Relaxed structures from a DFT study of HCl adsorbed on Rh(111) precovered with 6.0 I per nm²

They can include metastable forms and reference structures, such as a clean host or a free molecule. Learned potentials proposed many of the starting structures, and made any amorphous part.

A slab (ClHI6Rh64), relaxed in rev-vdW-DF2 with the first 32 atoms held:
72
Lattice="10.7803 0 0 -5.3901 9.336 0 0 0 22.5" pbc="T T F"
Rh 0 1.556 6
Rh 2.695 1.556 6
Rh 5.39 1.556 6
Rh 8.085 1.556 6
Rh -1.347 3.89 6
Rh 1.347 3.89 6
Rh 4.043 3.89 6
Rh 6.738 3.89 6
Rh -2.695 6.224 6
Rh 0 6.224 6
Rh 2.695 6.224 6
Rh 5.39 6.224 6
Rh -4.043 8.558 6
Rh -1.348 8.558 6
Rh 1.348 8.558 6
Rh 4.043 8.558 6
Rh 1.347 0.778 8.2
Rh 4.043 0.778 8.2
Rh 6.738 0.778 8.2
Rh 9.433 0.778 8.2
Rh 0 3.112 8.2
Rh 2.695 3.112 8.2
Rh 5.39 3.112 8.2
Rh 8.085 3.112 8.2
Rh -1.347 5.446 8.2
Rh 1.347 5.446 8.2
Rh 4.043 5.446 8.2
Rh 6.738 5.446 8.2
Rh -2.695 7.78 8.2
Rh 0 7.78 8.2
Rh 2.695 7.78 8.2
Rh 5.39 7.78 8.2
Rh -0.003 0.009 10.387
Rh 2.686 0.012 10.373
Rh 8.081 0.002 10.364
Rh 1.346 2.336 10.368
Rh 4.037 2.332 10.37
Rh 6.731 2.341 10.369
Rh 9.421 2.327 10.376
Rh -2.688 4.669 10.373
Rh 0.004 4.667 10.392
Rh 2.686 4.678 10.367
Rh 5.387 4.677 10.372
Rh -1.354 6.995 10.397
Rh 1.339 7.009 10.389
Rh 4.048 7.003 10.364
Rh 6.734 7.004 10.373
Rh -0.01 9.328 10.367
Rh 5.362 1.573 12.523
Rh 1.357 3.921 12.54
Rh 4.068 3.907 12.515
Rh 6.732 3.87 12.529
Rh -2.681 6.2 12.548
Rh 1.313 8.544 12.534
Rh -4.064 8.567 12.538
Rh 4.046 8.581 12.532
Rh 2.695 1.549 12.568
Rh -0.007 1.551 12.56
Rh 8.082 1.56 12.551
Rh -1.339 3.877 12.559
Rh -0.002 6.226 12.596
Rh 2.683 6.245 12.55
Rh 5.369 6.233 12.569
Rh -1.364 8.548 12.561
I 6.475 0.726 14.747
I 2.86 3.474 14.781
I 7.07 5.115 14.816
I 3.804 7.272 14.794
I -2.779 8.889 14.817
I -0.804 2.519 14.915
Cl 0.027 6.197 15.165
H -0.2 4.882 15.258

A slab (ClHI6Rh64), relaxed in rev-vdW-DF2 with the first 32 atoms held:
72
Lattice="10.7803 0 0 -5.3901 9.336 0 0 0 22.5" pbc="T T F"
Rh 0 1.556 6
Rh 2.695 1.556 6
Rh 5.39 1.556 6
Rh 8.085 1.556 6
Rh -1.347 3.89 6
Rh 1.347 3.89 6
Rh 4.043 3.89 6
Rh 6.738 3.89 6
Rh -2.695 6.224 6
Rh 0 6.224 6
Rh 2.695 6.224 6
Rh 5.39 6.224 6
Rh -4.043 8.558 6
Rh -1.348 8.558 6
Rh 1.348 8.558 6
Rh 4.043 8.558 6
Rh 1.347 0.778 8.2
Rh 4.043 0.778 8.2
Rh 6.738 0.778 8.2
Rh 9.433 0.778 8.2
Rh 0 3.112 8.2
Rh 2.695 3.112 8.2
Rh 5.39 3.112 8.2
Rh 8.085 3.112 8.2
Rh -1.347 5.446 8.2
Rh 1.347 5.446 8.2
Rh 4.043 5.446 8.2
Rh 6.738 5.446 8.2
Rh -2.695 7.78 8.2
Rh 0 7.78 8.2
Rh 2.695 7.78 8.2
Rh 5.39 7.78 8.2
Rh 5.386 0.002 10.378
Rh 8.082 0.002 10.38
Rh 10.778 0 10.371
Rh 1.351 2.335 10.369
Rh 4.043 2.33 10.362
Rh 6.728 2.336 10.361
Rh 9.426 2.338 10.367
Rh -2.69 4.668 10.4
Rh -0.009 4.676 10.372
Rh 2.697 4.67 10.379
Rh 5.401 4.681 10.38
Rh -4.035 7 10.389
Rh -1.356 7.005 10.396
Rh 1.336 7.008 10.358
Rh 4.04 7.001 10.366
Rh -2.702 9.328 10.379
Rh -0.003 1.538 12.53
Rh 1.392 3.893 12.54
Rh 4.035 3.908 12.519
Rh -0.012 6.235 12.549
Rh 1.351 8.571 12.545
Rh 4.016 8.585 12.524
Rh 8.091 1.547 12.552
Rh 2.7 1.577 12.551
Rh 5.389 1.579 12.556
Rh -1.356 3.902 12.552
Rh 6.72 3.91 12.562
Rh -2.688 6.21 12.635
Rh 2.694 6.208 12.562
Rh 5.375 6.194 12.56
Rh -4.04 8.568 12.558
Rh -1.365 8.555 12.557
I 6.82 2.312 14.727
I 0.097 3.033 14.705
I 1.339 7.039 14.726
I 5.22 7.79 14.702
I 3.352 0.437 14.83
H 3.747 4.317 14.76
I -2.501 5.942 15.246
Cl 3.771 4.254 16.099

A slab (ClHI6Rh64), relaxed in rev-vdW-DF2 with the first 32 atoms held:
72
Lattice="10.7803 0 0 -5.3901 9.336 0 0 0 22.5" pbc="T T F"
Rh 0 1.556 6
Rh 2.695 1.556 6
Rh 5.39 1.556 6
Rh 8.085 1.556 6
Rh -1.347 3.89 6
Rh 1.347 3.89 6
Rh 4.043 3.89 6
Rh 6.738 3.89 6
Rh -2.695 6.224 6
Rh 0 6.224 6
Rh 2.695 6.224 6
Rh 5.39 6.224 6
Rh -4.043 8.558 6
Rh -1.348 8.558 6
Rh 1.348 8.558 6
Rh 4.043 8.558 6
Rh 1.347 0.778 8.2
Rh 4.043 0.778 8.2
Rh 6.738 0.778 8.2
Rh 9.433 0.778 8.2
Rh 0 3.112 8.2
Rh 2.695 3.112 8.2
Rh 5.39 3.112 8.2
Rh 8.085 3.112 8.2
Rh -1.347 5.446 8.2
Rh 1.347 5.446 8.2
Rh 4.043 5.446 8.2
Rh 6.738 5.446 8.2
Rh -2.695 7.78 8.2
Rh 0 7.78 8.2
Rh 2.695 7.78 8.2
Rh 5.39 7.78 8.2
Rh 5.391 0.013 10.374
Rh 8.08 0.003 10.382
Rh 10.776 0.005 10.374
Rh -1.343 2.328 10.375
Rh 1.342 2.336 10.374
Rh 4.04 2.334 10.377
Rh 6.733 2.335 10.375
Rh -0.011 4.669 10.372
Rh 2.694 4.676 10.376
Rh 5.392 4.676 10.37
Rh 8.075 4.662 10.374
Rh -4.049 7.012 10.377
Rh -1.342 7 10.375
Rh 1.346 7.003 10.372
Rh 4.027 7.003 10.376
Rh -2.694 9.331 10.368
Rh 8.078 1.544 12.541
Rh 2.713 1.573 12.525
Rh 1.343 3.868 12.527
Rh 4.015 3.903 12.528
Rh -2.702 6.226 12.525
Rh -0.045 6.206 12.547
Rh -4.008 8.538 12.546
Rh 1.36 8.562 12.545
Rh 4.029 8.577 12.536
Rh 5.382 1.545 12.583
Rh -0.011 1.569 12.582
Rh -1.38 3.898 12.562
Rh 6.729 3.938 12.553
Rh 2.704 6.229 12.584
Rh 5.404 6.247 12.567
Rh -1.346 8.532 12.56
I 1.684 0.696 14.769
I 8.961 2.506 14.826
I 5.282 3.524 14.783
I 1.041 5.18 14.775
H -2.716 6.272 14.799
I 4.355 7.304 14.807
I 0.07 8.934 14.804
Cl -2.709 6.266 16.139

A slab (ClHI6Rh64), relaxed in rev-vdW-DF2 with the first 32 atoms held:
72
Lattice="10.7803 0 0 -5.3901 9.336 0 0 0 22.5" pbc="T T F"
Rh 0 1.556 6
Rh 2.695 1.556 6
Rh 5.39 1.556 6
Rh 8.085 1.556 6
Rh -1.347 3.89 6
Rh 1.347 3.89 6
Rh 4.043 3.89 6
Rh 6.738 3.89 6
Rh -2.695 6.224 6
Rh 0 6.224 6
Rh 2.695 6.224 6
Rh 5.39 6.224 6
Rh -4.043 8.558 6
Rh -1.348 8.558 6
Rh 1.348 8.558 6
Rh 4.043 8.558 6
Rh 1.347 0.778 8.2
Rh 4.043 0.778 8.2
Rh 6.738 0.778 8.2
Rh 9.433 0.778 8.2
Rh 0 3.112 8.2
Rh 2.695 3.112 8.2
Rh 5.39 3.112 8.2
Rh 8.085 3.112 8.2
Rh -1.347 5.446 8.2
Rh 1.347 5.446 8.2
Rh 4.043 5.446 8.2
Rh 6.738 5.446 8.2
Rh -2.695 7.78 8.2
Rh 0 7.78 8.2
Rh 2.695 7.78 8.2
Rh 5.39 7.78 8.2
Rh 2.692 0.006 10.373
Rh 5.392 0.004 10.397
Rh 8.084 0.005 10.401
Rh 1.344 2.341 10.372
Rh 4.039 2.339 10.36
Rh 6.73 2.329 10.371
Rh 9.423 2.335 10.358
Rh -0.003 4.668 10.373
Rh 2.691 4.678 10.376
Rh 5.39 4.667 10.38
Rh 8.081 4.673 10.373
Rh -1.341 7.005 10.374
Rh 1.347 7.014 10.393
Rh 4.029 7.001 10.361
Rh 6.734 7.002 10.362
Rh 5.389 9.333 10.383
Rh 0.003 1.546 12.527
Rh -1.335 3.891 12.547
Rh 4.043 3.908 12.535
Rh 6.715 3.915 12.537
Rh -2.703 6.21 12.539
Rh 5.403 6.213 12.543
Rh -4.065 8.588 12.544
Rh -1.323 8.562 12.537
Rh 8.094 1.534 12.551
Rh 2.66 1.571 12.553
Rh 5.373 1.558 12.574
Rh 1.322 3.871 12.551
Rh -0.007 6.224 12.554
Rh 2.706 6.24 12.563
Rh 1.339 8.577 12.629
Rh 4.046 8.583 12.566
I 3.918 2.443 14.734
I 8.015 3.14 14.702
I 4.214 7.008 14.731
I -2.701 7.768 14.698
H 0.327 1.156 14.762
I 0.72 5.055 14.826
I 1.127 8.879 15.235
Cl 0.276 1.209 16.101
